Relaxed surfaces of Cd2NiRh3 (R-3m)

Miller indices refer to the conventional cell with roughly a = 5.2 Å, c = 12.0 Å. A slab's termination, or an adsorbate's site, needn't be the most stable one. Unless it was free, the lattice is the bulk crystal's, which may come from another functional.

A (0001) slab (16 Cd, 8 Ni and 24 Rh atoms), relaxed in r2SCAN:
48
Lattice="5.1941 0 0 0 8.9964 0 0 0 30.2491" pbc="T T F"
Ni 0 8.86 7.288
Cd 2.597 1.513 7.863
Cd 0 6.092 7.938
Rh 0 1.614 8.93
Rh 2.597 6.062 9.073
Rh 1.319 3.826 9.18
Rh 3.875 3.826 9.18
Rh 1.307 8.335 9.242
Rh 3.887 8.335 9.242
Cd 2.597 1.577 10.699
Cd 0 6.048 10.756
Ni 0 3.069 11.1
Ni 2.597 7.416 11.139
Cd 0 0.07 11.652
Cd 2.597 4.542 11.663
Rh 2.597 0.001 13.091
Rh 1.294 2.26 13.117
Rh 3.9 2.26 13.117
Rh 0 4.503 13.148
Rh 1.303 6.757 13.198
Rh 3.891 6.757 13.198
Cd 2.597 4.497 14.62
Cd 0 8.992 14.594
Ni 2.597 1.529 15.091
Ni 0 5.968 15.158
Cd 0 3 15.629
Cd 2.597 7.502 15.655
Rh 1.294 0.74 17.051
Rh 3.9 0.74 17.051
Rh 2.597 2.994 17.101
Rh 1.303 5.237 17.132
Rh 3.891 5.237 17.132
Rh 0 7.496 17.158
Cd 0 2.955 18.586
Cd 2.597 7.427 18.597
Ni 0 0.081 19.11
Ni 2.597 4.428 19.149
Cd 2.597 1.449 19.493
Cd 0 5.92 19.55
Rh 1.29 8.159 21.007
Rh 3.904 8.159 21.007
Rh 1.278 3.671 21.069
Rh 3.916 3.671 21.069
Rh 0 1.435 21.176
Rh 2.597 5.883 21.319
Cd 2.597 1.405 22.311
Cd 0 5.984 22.386
Ni 2.597 7.633 22.961

A (0001) slab (8 Cd, 4 Ni and 12 Rh atoms), relaxed in r2SCAN with the first 10 atoms held:
24
Lattice="5.1941 0 0 -2.597 4.4982 0 0 0 29.7399" pbc="T T F"
Cd 0 0 11.667
Rh 2.597 0 13.141
Rh -1.299 2.249 13.141
Rh 1.299 2.249 13.141
Cd 0 0 14.615
Ni 2.597 1.499 15.125
Cd 0 2.999 15.634
Rh 1.299 0.75 17.108
Rh 3.896 0.75 17.108
Rh 2.597 2.999 17.108
Ni 0 0 7.271
Cd 2.597 1.499 7.845
Rh 0 1.505 9.148
Rh -1.294 3.746 9.148
Rh 1.294 3.746 9.148
Cd 2.597 1.499 10.707
Ni 0 2.999 11.121
Cd 0 2.999 18.597
Ni 0 0 19.136
Cd 2.597 1.499 19.504
Rh 0 1.509 21.094
Rh -1.29 3.744 21.094
Rh 1.29 3.744 21.094
Cd 2.597 1.499 22.287

A (10-11) slab (16 Cd, 8 Ni and 24 Rh atoms), relaxed in r2SCAN with the first 22 atoms held:
48
Lattice="4.9731 0 0 -0.4517 8.8592 0 0 0 31.2109" pbc="T T F"
Rh 3.391 2.077 11.919
Rh 0.679 6.506 11.919
Cd 0.95 0.582 12.44
Cd 3.211 5.012 12.44
Rh 3.391 0.554 14.023
Rh 2.035 2.769 14.023
Ni 4.521 2.769 14.023
Rh 0.679 4.983 14.023
Ni 1.809 7.198 14.023
Rh 4.296 7.198 14.023
Cd 0.859 0.526 15.605
Cd 3.119 4.955 15.605
Rh 0.679 3.461 16.127
Rh 2.939 7.89 16.127
Cd 3.211 1.966 16.648
Cd 0.499 6.396 16.648
Rh 0.679 1.938 18.231
Ni 1.809 4.153 18.231
Rh 4.296 4.153 18.231
Rh 2.939 6.368 18.231
Rh 1.583 8.583 18.231
Ni 4.07 8.583 18.231
Cd 3.516 2.121 7.463
Rh 1.083 0.847 7.723
Rh 3.448 4.997 7.739
Cd 0.945 3.706 8.262
Cd 3.175 7.962 8.28
Rh 0.679 7.993 9.655
Rh 2.061 5.822 9.78
Ni 4.538 5.781 9.837
Ni 2.24 1.347 9.888
Rh 4.769 1.337 9.902
Rh 3.371 3.593 9.866
Cd 0.851 3.58 11.415
Cd 3.107 7.982 11.407
Cd 3.149 1.878 19.81
Cd 0.418 6.381 19.814
Rh 0.681 0.408 20.329
Rh 2.942 4.846 20.344
Cd 0.539 3.376 20.724
Cd 2.773 7.778 21.017
Ni 1.898 1.154 22.298
Ni 4.12 5.565 22.328
Rh 3.008 3.32 22.425
Rh 1.602 5.585 22.426
Rh 0.265 7.765 22.435
Rh 4.346 1.085 22.465
Cd 0.529 3.328 23.608

A (01-12) slab (16 Cd, 8 Ni and 24 Rh atoms), relaxed in r2SCAN:
48
Lattice="4.9731 0 0 0 10.3882 0 0 0 28.7336" pbc="T T F"
Rh 0.256 7.791 7.312
Ni 2.803 7.791 7.455
Cd 4.115 5.326 8.194
Cd 4.115 10.256 8.194
Rh 1.573 1.36 8.928
Rh 1.573 3.834 8.928
Rh 1.602 6.473 9.073
Rh 1.602 9.109 9.073
Cd 4.119 2.597 9.777
Cd 4.146 7.791 9.964
Ni 0.451 0.154 10.76
Rh 2.939 0.172 10.752
Ni 0.451 5.04 10.76
Rh 2.939 5.022 10.752
Cd 1.74 2.597 11.675
Cd 1.78 7.791 11.675
Rh 4.303 6.47 12.489
Rh 4.303 9.113 12.489
Rh 4.288 1.295 12.675
Rh 4.288 3.899 12.675
Cd 1.851 5.202 13.456
Cd 1.851 10.381 13.456
Rh 0.614 7.791 14.334
Ni 3.128 7.791 14.257
Rh 0.741 2.597 14.4
Ni 3.2 2.597 14.477
Cd 4.477 0.007 15.278
Cd 4.477 5.187 15.278
Rh 2.04 6.489 16.059
Rh 2.04 9.093 16.059
Rh 2.025 1.276 16.245
Rh 2.025 3.919 16.245
Cd 4.548 2.597 17.058
Cd 4.588 7.791 17.059
Ni 0.904 5.348 17.973
Rh 3.389 5.366 17.982
Ni 0.904 10.234 17.973
Rh 3.389 10.216 17.982
Cd 2.182 2.597 18.77
Cd 2.21 7.791 18.957
Rh 4.726 1.279 19.66
Rh 4.726 3.915 19.66
Rh 4.755 6.554 19.806
Rh 4.755 9.028 19.806
Cd 2.213 0.132 20.54
Cd 2.213 5.062 20.54
Ni 3.525 2.597 21.279
Rh 1.099 2.597 21.421

A (02-21) slab (20 Cd, 10 Ni and 30 Rh atoms), relaxed in r2SCAN:
60
Lattice="5.1941 0 0 0 16.15 0 0 0 25.4299" pbc="T T F"
Ni 0 16.135 7.486
Cd 0 4.329 8.203
Cd 2.597 12.338 8.2
Rh 1.293 1.805 8.307
Rh 3.901 1.805 8.307
Rh 2.597 6.065 8.31
Rh 0 13.952 8.282
Rh 1.341 9.77 8.375
Rh 3.853 9.77 8.375
Cd 2.597 15.366 8.439
Cd 0 7.296 8.616
Ni 2.597 3.754 9.121
Ni 0 11.649 9.201
Cd 2.597 8.024 10.311
Cd 0 16.083 10.253
Rh 2.597 1.441 10.444
Rh 1.318 5.436 10.502
Rh 3.876 5.436 10.502
Rh 0 9.498 10.542
Rh 1.283 13.471 10.471
Rh 3.911 13.471 10.471
Cd 0 2.834 10.819
Cd 2.597 10.897 10.873
Ni 2.597 15.327 11.477
Ni 0 7.254 11.61
Cd 2.597 3.564 12.41
Cd 0 11.645 12.456
Rh 1.304 0.969 12.671
Rh 3.891 0.969 12.671
Rh 0 5.012 12.715
Rh 2.597 13.087 12.715
Rh 1.304 9.055 12.759
Rh 3.891 9.055 12.759
Cd 2.597 6.461 13.02
Cd 0 14.53 12.974
Ni 0 2.77 13.82
Ni 2.597 10.847 13.953
Cd 0 7.19 14.611
Cd 2.597 15.277 14.557
Rh 0 0.526 14.888
Rh 1.318 4.589 14.927
Rh 3.876 4.589 14.927
Rh 2.597 8.584 14.986
Rh 1.283 12.703 14.959
Rh 3.911 12.703 14.959
Cd 2.597 2 15.119
Cd 0 10.092 15.177
Ni 0 14.525 16.229
Ni 2.597 6.27 16.309
Cd 0 2.728 16.814
Cd 2.597 10.809 16.991
Rh 1.341 0.255 17.055
Rh 3.853 0.255 17.055
Rh 2.597 3.959 17.12
Rh 1.293 8.22 17.123
Rh 3.901 8.22 17.123
Rh 0 12.222 17.148
Cd 0 5.696 17.227
Cd 2.597 13.836 17.229
Ni 0 10.04 17.944

A (11-23) slab (20 Cd, 10 Ni and 30 Rh atoms), relaxed in r2SCAN:
60
Lattice="4.9731 0 0 0.4517 17.1555 0 0 0 25.2444" pbc="T T F"
Rh 3.893 1.954 7.353
Cd 4.131 6.605 8.126
Cd 1.823 15.149 8.118
Rh 1.601 8.335 8.303
Rh 2.875 12.341 8.344
Rh 4.322 16.817 8.324
Cd 1.435 1.197 8.44
Ni 2.755 3.841 8.38
Rh 0.203 3.864 8.362
Ni 0.494 12.3 8.39
Cd 4.176 9.778 8.557
Rh 1.63 5.904 9.13
Rh 4.292 14.32 9.083
Cd 4.024 1.882 10.211
Cd 1.775 10.466 10.197
Rh 1.561 3.457 10.436
Rh 2.943 7.8 10.435
Ni 3.132 16.216 10.4
Rh 0.62 16.285 10.447
Ni 0.504 7.716 10.499
Rh 4.273 12.044 10.483
Cd 4.111 5.017 10.738
Cd 1.86 13.573 10.762
Rh 1.565 1.055 11.433
Rh 4.318 9.674 11.566
Cd 1.746 5.74 12.282
Cd 4.474 14.324 12.314
Ni 0.422 2.968 12.581
Rh 2.895 2.989 12.622
Rh 4.294 7.291 12.622
Rh 0.721 11.593 12.623
Rh 2.034 15.869 12.622
Ni 3.194 11.615 12.664
Cd 4.115 0.258 12.931
Cd 1.869 8.842 12.963
Rh 4.271 4.908 13.679
Rh 2.051 13.527 13.812
Cd 1.756 1.009 14.482
Cd 4.478 9.566 14.506
Ni 3.112 6.866 14.745
Rh 4.316 2.538 14.761
Rh 0.673 6.782 14.81
Rh 2.054 11.125 14.809
Ni 0.936 15.522 14.844
Rh 3.447 15.452 14.797
Cd 1.841 4.116 15.048
Cd 4.565 12.7 15.034
Rh 1.986 8.678 16.114
Rh 4.297 0.263 16.162
Cd 4.413 4.804 16.687
Cd 2.18 13.386 16.805
Rh 0.741 2.241 16.9
Ni 3.122 2.283 16.854
Rh 2.015 6.247 16.942
Ni 0.861 10.742 16.864
Rh 3.413 10.718 16.882
Rh 4.719 14.921 16.921
Cd 4.458 7.977 17.119
Cd 2.245 16.589 17.126
Rh 4.696 12.629 17.892

A (11-20) slab (20 Cd, 10 Ni and 30 Rh atoms), relaxed in r2SCAN:
60
Lattice="8.4823 0 0 3.1805 8.4154 0 0 0 27.3652" pbc="T T F"
Rh 6.396 0.02 7.422
Rh 5.267 8.395 7.422
Cd 8.526 1.573 8.494
Cd 3.137 6.842 8.494
Ni 4.241 0 8.64
Rh 2.851 2.112 8.6
Cd 5.684 2.475 8.606
Cd 5.979 5.941 8.606
Rh 8.812 6.303 8.6
Ni 1.59 4.208 8.728
Rh 7.832 4.106 9.532
Rh 3.83 4.309 9.532
Rh 2.083 0.056 9.96
Rh 9.58 8.359 9.96
Ni 5.831 4.208 11.005
Cd 4.27 1.523 11.129
Cd 1.477 2.6 11.084
Cd 10.186 5.815 11.084
Cd 7.393 6.893 11.129
Rh 7.139 2.118 11.179
Rh 4.524 6.298 11.179
Ni 0 0 11.281
Rh 3.671 4.065 12.147
Rh 7.992 4.35 12.147
Rh 6.335 0.088 12.562
Rh 5.328 8.328 12.562
Ni 1.59 4.208 13.508
Cd 8.556 1.553 13.703
Rh 2.916 2.104 13.683
Cd 5.758 2.655 13.662
Cd 5.905 5.76 13.662
Rh 8.747 6.312 13.683
Cd 3.107 6.863 13.703
Ni 4.241 0 13.857
Rh 7.979 4.12 14.804
Rh 3.684 4.295 14.804
Rh 2.16 0.143 15.218
Rh 9.503 8.273 15.218
Ni 5.831 4.208 16.084
Rh 7.175 2.09 16.186
Cd 1.562 2.685 16.237
Cd 10.101 5.731 16.237
Rh 4.488 6.326 16.186
Cd 4.354 1.607 16.281
Cd 7.309 6.808 16.281
Ni 0 0 16.36
Rh 3.748 4.152 17.405
Rh 7.914 4.264 17.405
Rh 6.481 0.102 17.834
Rh 5.182 8.314 17.834
Ni 4.241 0 18.637
Ni 1.59 4.208 18.725
Cd 8.63 1.733 18.76
Rh 2.981 2.095 18.765
Rh 8.682 6.32 18.765
Cd 3.033 6.683 18.76
Cd 5.788 2.634 18.871
Cd 5.875 5.781 18.871
Rh 3.745 4.228 19.943
Rh 7.917 4.188 19.943

A (01-15) slab (20 Cd, 10 Ni and 30 Rh atoms), relaxed in r2SCAN:
60
Lattice="5.1941 0 0 0 16.964 0 0 0 24.8997" pbc="T T F"
Rh 2.597 2.68 7.362
Cd 0 6.588 8.126
Cd 2.597 15.008 8.074
Ni 2.597 4.837 8.325
Rh 1.249 9.301 8.316
Rh 3.945 9.301 8.316
Ni 0 13.15 8.306
Rh 1.328 0.697 8.365
Rh 3.866 0.697 8.365
Cd 0 3.283 8.381
Cd 2.597 11.802 8.522
Rh 0 15.531 8.85
Rh 2.597 7.255 9.036
Cd 2.597 2.589 10.147
Cd 0 11.078 10.114
Rh 1.31 5.298 10.335
Rh 3.884 5.298 10.335
Ni 0 0.999 10.354
Ni 2.597 9.485 10.363
Rh 1.272 13.789 10.354
Rh 3.923 13.789 10.354
Cd 0 7.972 10.658
Cd 2.597 16.425 10.651
Rh 0 3.304 11.314
Rh 2.597 11.798 11.37
Cd 2.597 7.124 12.146
Cd 0 15.633 12.154
Ni 0 5.567 12.45
Rh 1.294 9.804 12.446
Rh 3.9 9.804 12.446
Ni 2.597 14.049 12.45
Rh 1.294 1.33 12.453
Rh 3.9 1.33 12.453
Cd 0 12.465 12.746
Cd 2.597 4.01 12.754
Rh 2.597 16.3 13.529
Rh 0 7.83 13.585
Cd 0 3.162 14.242
Cd 2.597 11.673 14.249
Ni 2.597 1.649 14.536
Ni 0 10.135 14.545
Rh 1.272 14.309 14.546
Rh 3.923 14.309 14.546
Rh 1.31 5.836 14.565
Rh 3.884 5.836 14.565
Cd 0 0.056 14.785
Cd 2.597 8.545 14.752
Rh 2.597 3.879 15.864
Rh 0 12.567 16.049
Cd 2.597 16.296 16.378
Cd 0 7.851 16.519
Rh 1.328 10.436 16.535
Rh 3.866 10.436 16.535
Rh 1.249 1.833 16.584
Rh 3.945 1.833 16.584
Ni 2.597 6.297 16.575
Ni 0 14.948 16.593
Cd 0 4.545 16.774
Cd 2.597 13.09 16.826
Rh 2.597 8.454 17.538

A (20-25) slab (28 Cd, 14 Ni and 42 Rh atoms), relaxed in r2SCAN:
84
Lattice="10.3882 0 0 -2.597 10.9162 0 0 0 25.8235" pbc="T T F"
Ni 7.788 10.781 7.445
Cd -0.006 4.352 7.676
Cd 5.196 4.419 7.665
Rh -0.025 7.492 8.036
Rh 5.215 7.472 8.043
Rh 1.321 1.881 8.061
Rh 9.065 1.883 8.067
Rh 3.87 1.962 8.087
Rh 6.528 1.968 8.113
Cd -0.028 10.22 8.576
Cd 5.228 10.214 8.597
Ni 2.593 3.853 8.849
Cd 7.79 8.387 8.9
Ni 7.801 3.816 8.983
Cd 2.601 8.397 8.987
Rh 5.194 0.348 9.515
Rh 1.316 5.914 9.545
Rh -1.314 5.893 9.58
Rh 3.881 5.915 9.601
Rh 6.521 5.9 9.61
Rh 0.005 0.422 9.735
Cd 5.208 3.205 10.336
Cd -0.019 3.198 10.356
Ni -0.02 7.806 10.479
Ni 5.222 7.804 10.485
Cd 2.612 1.424 10.672
Cd 7.784 1.433 10.7
Rh 2.579 4.288 11.201
Rh 1.303 9.759 11.237
Rh 3.894 9.758 11.242
Rh 7.806 4.376 11.346
Rh -1.296 9.783 11.295
Rh 6.497 9.78 11.304
Cd 2.587 7.142 11.887
Cd 7.799 7.176 11.912
Ni 5.197 0.832 11.987
Ni 0 0.791 12.183
Cd -0.001 5.425 12.249
Cd 5.199 5.427 12.251
Rh 1.299 2.781 12.912
Rh 3.896 2.789 12.87
Rh 6.493 2.781 12.912
Rh 0 8.239 12.912
Rh 5.194 8.239 12.912
Rh 9.089 2.772 12.953
Cd 2.598 0.137 13.574
Cd 7.786 0.135 13.572
Ni 2.597 4.771 13.64
Ni 7.788 4.73 13.836
Cd 2.589 9.302 13.911
Cd 7.801 9.336 13.937
Rh 5.179 1.185 14.477
Rh 1.296 6.695 14.529
Rh 3.891 6.698 14.519
Rh 0.018 1.273 14.623
Rh -1.303 6.719 14.586
Rh 6.494 6.72 14.581
Cd 5.201 4.128 15.124
Cd -0.015 4.138 15.151
Ni 0.02 8.672 15.345
Ni 5.166 8.674 15.339
Cd 2.616 2.364 15.468
Cd 7.778 2.356 15.488
Rh 2.592 5.139 16.088
Rh 1.314 10.585 16.243
Rh 3.867 10.578 16.213
Rh 6.507 10.563 16.222
Rh 7.791 5.214 16.309
Rh -1.316 10.564 16.279
Ni 5.184 1.745 16.841
Cd 7.788 8.081 16.837
Cd 2.598 8.091 16.923
Ni 0.004 1.709 16.975
Cd 0.028 6.258 17.247
Cd 5.16 6.264 17.226
Rh 6.458 3.594 17.711
Rh 9.115 3.6 17.736
Rh 1.276 3.681 17.763
Rh 3.92 3.678 17.756
Rh 0.025 8.986 17.788
Rh 5.173 9.006 17.781
Cd 2.603 1.21 18.148
Cd 7.789 1.143 18.158
Ni 2.6 5.697 18.378

A (10-14) slab (10 Cd, 5 Ni and 15 Rh atoms), relaxed in r2SCAN with the first 12 atoms held:
30
Lattice="5.1941 0 0 0 7.191 0 0 0 25.5586" pbc="T T F"
Cd 2.597 0.345 10.901
Cd 0 2.157 10.924
Rh 1.299 4.847 10.912
Rh 3.896 4.847 10.912
Rh 2.597 2.971 12.153
Ni 0 6.566 12.153
Rh 1.299 1.095 13.394
Rh 3.896 1.095 13.394
Cd 0 3.784 13.383
Cd 2.597 5.597 13.405
Ni 2.597 2.815 14.635
Rh 0 6.41 14.635
Rh 2.597 3.42 7.344
Ni 0 6.769 7.355
Cd 0 4.042 8.298
Cd 2.597 6.003 8.316
Rh 1.298 1.427 8.391
Rh 3.896 1.427 8.391
Ni 2.597 3.105 9.712
Rh 0 6.729 9.698
Cd 2.597 0.108 15.809
Cd 0 1.852 15.818
Rh 1.308 4.553 15.875
Rh 3.886 4.553 15.875
Ni 0 6.316 17.092
Rh 2.597 2.691 17.191
Cd 0 3.455 18.171
Cd 2.597 5.51 18.193
Rh 1.275 0.815 18.267
Rh 3.919 0.815 18.267

A (10-17) slab (28 Cd, 14 Ni and 42 Rh atoms), relaxed in r2SCAN:
84
Lattice="10.3882 0 0 -2.597 11.2206 0 0 0 25.5131" pbc="T T F"
Rh 7.793 2.18 7.394
Cd -0.005 8.699 7.612
Cd 5.192 8.774 7.618
Rh 1.305 0.004 8.096
Rh 3.877 0.013 8.072
Rh 6.478 0.061 8.07
Rh 9.105 0.057 8.077
Ni 0.007 5.344 8.06
Ni 5.178 5.342 8.065
Cd -0.025 2.572 8.529
Cd 5.21 2.573 8.515
Rh 2.577 9.188 8.797
Cd 7.783 4.445 8.889
Rh 7.804 9.19 8.879
Cd 2.603 4.39 8.971
Rh 6.503 6.987 9.343
Rh -1.318 6.959 9.385
Rh 1.318 6.953 9.384
Rh 3.88 6.987 9.358
Ni 2.599 1.409 9.567
Ni 7.784 1.367 9.683
Cd -0.001 9.686 10.244
Cd 5.195 9.717 10.248
Rh -0.02 4.961 10.416
Rh 5.215 4.971 10.419
Cd 5.189 0.232 10.632
Cd -0.003 0.23 10.654
Rh 1.289 2.839 11.121
Rh 3.902 2.846 11.121
Ni 2.591 8.439 11.07
Ni 7.798 8.363 11.144
Rh 6.487 2.831 11.178
Rh 9.092 2.825 11.189
Cd 2.602 5.444 11.718
Cd 7.79 5.435 11.735
Rh 2.6 0.755 11.979
Rh 7.784 0.746 12.069
Cd -0.004 7.213 12.083
Cd 5.202 7.223 12.078
Rh 1.298 9.829 12.742
Ni 0 4.208 12.757
Ni 5.194 4.208 12.757
Rh -1.299 9.818 12.757
Rh 3.896 9.818 12.757
Rh 6.493 9.808 12.771
Cd 0.004 1.203 13.43
Cd 5.186 1.194 13.435
Rh 2.605 7.671 13.444
Rh 7.788 7.661 13.534
Cd 2.598 2.982 13.778
Cd 7.787 2.973 13.795
Rh 1.296 5.591 14.324
Rh 3.902 5.586 14.335
Ni 2.59 0.053 14.369
Rh -1.289 5.578 14.392
Rh 6.486 5.57 14.392
Ni 5.2 11.198 14.443
Cd 0.003 8.186 14.859
Cd 5.199 8.184 14.881
Rh 5.173 3.445 15.094
Rh 0.02 3.455 15.097
Cd 2.596 9.92 15.265
Cd 7.792 9.951 15.269
Ni 2.604 7.049 15.83
Ni 7.789 7.007 15.946
Rh 1.318 1.457 16.128
Rh 9.07 1.463 16.129
Rh 3.885 1.43 16.17
Rh 6.508 1.43 16.155
Cd 7.785 4.026 16.543
Cd 2.605 3.971 16.624
Rh -0.013 10.447 16.634
Rh 5.214 10.448 16.716
Cd 0.025 5.844 16.984
Cd 5.179 5.844 16.999
Ni 5.21 3.074 17.448
Rh -1.305 8.412 17.417
Rh 1.283 8.36 17.436
Rh 3.91 8.355 17.443
Rh 6.511 8.403 17.441
Ni -0.007 3.072 17.453
Cd 2.599 10.863 17.895
Cd 7.796 10.938 17.901
Rh 2.595 6.236 18.119

A (21-31) slab (28 Cd, 14 Ni and 42 Rh atoms), relaxed in r2SCAN:
84
Lattice="9.9463 0 0 1.809 11.074 0 0 0 26.1615" pbc="T T F"
Rh 3.344 4.949 7.366
Cd 8.59 0.255 7.739
Cd 3.587 0.366 7.741
Rh 9.688 2.843 8.115
Rh 4.745 2.919 8.085
Rh 5.688 8.31 8.053
Rh 10.653 8.385 8.057
Ni 7.21 2.843 8.197
Ni 2.228 2.914 8.185
Cd 10.798 5.448 8.632
Cd 5.832 5.472 8.639
Rh 6.079 0.86 8.857
Rh 1.099 0.899 8.971
Cd 3.195 7.248 8.966
Cd 8.184 7.241 9.067
Rh 8.362 4.373 9.632
Rh 4.222 9.783 9.58
Ni 6.729 9.846 9.673
Rh 9.201 9.767 9.695
Rh 3.412 4.287 9.816
Ni 1.766 9.85 9.762
Cd 8.515 1.42 10.446
Cd 3.513 1.45 10.468
Rh 10.641 7.747 10.502
Rh 5.615 7.778 10.529
Cd 0.929 3.179 10.817
Cd 5.909 3.184 10.795
Rh 6.037 0.271 11.293
Rh 1.128 0.191 11.422
Ni 4.531 5.736 11.44
Rh 2.052 5.768 11.438
Rh 7.022 5.793 11.391
Ni 9.503 5.77 11.386
Cd 3.116 8.377 12.009
Cd 8.081 8.38 12.012
Rh 8.366 3.727 12.181
Rh 3.367 3.725 12.341
Cd 5.452 10.088 12.4
Cd 10.443 10.082 12.405
Ni 7.233 1.667 13.023
Ni 2.262 1.655 13.138
Rh 4.747 1.661 13.081
Rh 9.72 1.661 13.081
Rh 5.652 7.198 13.081
Rh 10.625 7.198 13.081
Cd 0.86 4.315 13.756
Cd 5.852 4.309 13.762
Rh 7.937 10.672 13.82
Rh 2.938 10.669 13.98
Cd 3.223 6.016 14.15
Cd 8.188 6.02 14.153
Rh 8.367 3.132 14.74
Rh 9.252 8.629 14.724
Ni 6.773 8.66 14.722
Ni 1.801 8.627 14.775
Rh 4.281 8.604 14.77
Rh 3.458 3.051 14.868
Cd 8.566 0.143 15.345
Cd 3.585 0.139 15.367
Rh 5.689 6.619 15.633
Cd 0.98 1.903 15.716
Cd 5.982 1.872 15.693
Rh 10.609 6.65 15.659
Rh 7.891 10.109 16.346
Ni 9.538 4.546 16.4
Rh 2.102 4.629 16.466
Ni 4.574 4.551 16.489
Rh 2.942 10.023 16.529
Rh 7.082 4.613 16.582
Cd 3.119 7.155 17.095
Rh 8.395 2.423 17.19
Cd 8.108 7.148 17.195
Rh 3.415 2.463 17.305
Cd 5.472 8.925 17.522
Cd 10.451 8.948 17.53
Ni 7.267 0.408 17.977
Ni 2.284 0.48 17.965
Rh 9.753 0.48 18.046
Rh 4.75 0.403 18.076
Rh 10.597 6.011 18.105
Rh 5.616 6.086 18.108
Cd 5.907 2.957 18.42
Cd 0.905 3.068 18.422
Rh 7.959 9.447 18.796

A (12-32) slab (28 Cd, 14 Ni and 42 Rh atoms), relaxed in r2SCAN:
84
Lattice="8.8707 0 0 2.2816 12.7838 0 0 0 25.8233" pbc="T T F"
Rh 1.273 6.583 7.357
Ni 8.836 0.115 7.521
Cd 6.752 1.97 7.822
Cd 3.317 8.441 7.864
Rh 6.228 8.518 8.043
Rh 0.772 2.215 8.14
Rh 3.496 5.596 8.157
Rh 9.058 11.894 8.182
Cd 9.185 9.036 8.37
Cd 3.523 2.681 8.542
Rh 5.626 4.476 8.699
Ni 6.952 10.777 8.735
Ni 1.371 4.572 8.829
Cd 7.876 6.396 9.038
Rh 2.398 10.949 8.952
Cd 4.609 12.748 9.061
Rh 5.073 0.366 9.467
Rh 8.051 3.648 9.607
Rh 4.767 9.982 9.648
Rh 1.924 6.828 9.797
Cd 4.888 7.155 10.116
Cd 8.224 0.731 10.168
Ni 5.808 2.642 10.351
Rh 7.12 8.999 10.361
Rh 1.386 2.698 10.551
Ni 2.59 9.069 10.581
Cd 3.514 4.651 10.905
Cd 9.123 10.97 10.926
Rh 6.404 4.965 11.077
Rh 3.683 1.696 11.271
Rh 3.274 11.339 11.333
Rh 9.283 8.15 11.376
Cd 6.112 11.632 11.648
Cd 9.399 5.257 11.684
Rh 5.965 0.735 11.952
Ni 7.076 7.168 12.009
Ni 1.547 0.809 12.151
Rh 2.669 7.216 12.253
Cd 8.051 2.726 12.457
Cd 4.741 9.141 12.55
Rh 2.343 3.061 12.939
Rh 4.942 6.241 12.912
Rh 7.542 9.421 12.884
Rh 10.519 12.633 12.912
Cd 5.144 3.341 13.273
Cd 1.833 9.756 13.366
Rh 7.216 5.266 13.57
Ni 8.337 11.673 13.672
Ni 2.809 5.314 13.815
Rh 3.92 11.747 13.871
Cd 9.357 7.225 14.139
Cd 3.773 0.85 14.175
Rh 9.473 4.332 14.447
Rh 6.611 1.143 14.49
Rh 6.202 10.786 14.552
Rh 3.481 7.517 14.746
Cd 0.762 1.512 14.897
Cd 6.371 7.831 14.918
Ni 7.295 3.413 15.242
Rh 8.499 9.784 15.273
Rh 2.765 3.483 15.462
Ni 4.077 9.84 15.472
Cd 4.997 5.327 15.708
Cd 10.532 11.751 15.655
Rh 7.961 5.654 16.026
Rh 5.117 2.5 16.175
Rh 1.834 8.834 16.216
Rh 4.812 12.116 16.356
Cd 2.009 6.087 16.785
Cd 7.557 12.518 16.762
Rh 7.487 1.533 16.871
Ni 8.514 7.91 16.995
Ni 2.933 1.705 17.088
Rh 4.258 8.006 17.124
Cd 6.362 9.801 17.281
Cd 0.7 3.446 17.453
Rh 0.827 0.588 17.641
Rh 6.389 6.886 17.667
Rh 9.112 10.267 17.683
Rh 3.656 3.964 17.78
Cd 6.568 4.041 17.959
Cd 3.133 10.512 18.001
Ni 9.919 12.367 18.302
Rh 8.612 5.899 18.467

A (11-23) slab (16 Cd, 8 Ni and 24 Rh atoms), relaxed in r2SCAN:
48
Lattice="4.9731 0 0 0.4517 17.1555 0 0 0 23.0715" pbc="T T F"
Rh 3.898 1.958 7.366
Cd 1.842 15.132 8.108
Cd 4.137 6.609 8.151
Rh 4.345 16.781 8.246
Rh 1.59 8.359 8.284
Ni 2.738 3.828 8.421
Rh 0.201 3.866 8.398
Ni 0.471 12.233 8.446
Rh 2.86 12.318 8.381
Cd 1.445 1.193 8.462
Cd 4.159 9.765 8.63
Rh 1.633 5.916 9.112
Rh 4.302 14.296 9.056
Cd 4.021 1.866 10.182
Cd 1.772 10.457 10.23
Rh 0.639 16.272 10.407
Ni 3.196 16.266 10.367
Rh 1.558 3.494 10.511
Ni 0.514 7.767 10.471
Rh 2.927 7.763 10.45
Rh 4.273 12.068 10.562
Cd 4.115 4.989 10.782
Cd 1.851 13.547 10.767
Rh 1.563 1.061 11.422
Rh 4.314 9.661 11.65
Cd 1.762 5.733 12.289
Cd 4.477 14.331 12.305
Rh 2.055 15.809 12.51
Ni 0.389 2.955 12.6
Rh 2.949 2.96 12.621
Rh 4.318 7.229 12.56
Rh 0.716 11.605 12.665
Ni 3.132 11.612 12.705
Cd 4.104 0.266 12.841
Cd 1.856 8.856 12.89
Rh 4.244 4.806 13.96
Rh 2.027 13.582 14.015
Cd 1.717 0.957 14.442
Cd 4.432 9.529 14.61
Ni 0.884 15.644 14.626
Rh 0.703 6.856 14.673
Ni 3.139 6.894 14.65
Rh 3.468 15.559 14.691
Rh 4.287 2.363 14.788
Rh 1.983 11.097 14.825
Cd 1.74 4.113 14.921
Cd 4.486 12.746 14.964
Rh 1.979 8.764 15.705
